Relaxed surfaces of CaSrTiO4 (Pbcm)

Miller indices refer to the conventional cell with roughly a = 12.3 Å, b = 5.4 Å, c = 5.4 Å. A slab's termination, or an adsorbate's site, needn't be the most stable one. Unless it was free, the lattice is the bulk crystal's, which may come from another functional.

A (100) slab (4 Ca, 16 O, 4 Sr and 4 Ti atoms), relaxed in r2SCAN:
28
Lattice="5.4448 0 0 0 5.4978 0 0 0 25.221" pbc="T T F"
O 1.361 2.908 7.722
O 4.084 5.338 7.722
Sr 4.084 2.79 7.865
Sr 1.361 5.457 7.865
O 0 1.374 9.551
O 2.722 1.374 9.551
Ti 1.361 2.75 9.678
Ti 4.084 5.496 9.678
O 0 4.123 9.832
O 2.722 4.123 9.832
Ca 1.361 0.112 11.394
Ca 4.084 2.637 11.394
O 4.084 0.269 11.624
O 1.361 2.48 11.624
O 4.084 3.018 13.597
O 1.361 5.229 13.597
Ca 1.361 2.861 13.827
Ca 4.084 5.386 13.827
O 0 1.374 15.389
O 2.722 1.374 15.389
Ti 1.361 0.001 15.543
Ti 4.084 2.748 15.543
O 0 4.123 15.67
O 2.722 4.123 15.67
Sr 4.084 0.041 17.356
Sr 1.361 2.708 17.356
O 1.361 0.159 17.499
O 4.084 2.589 17.499
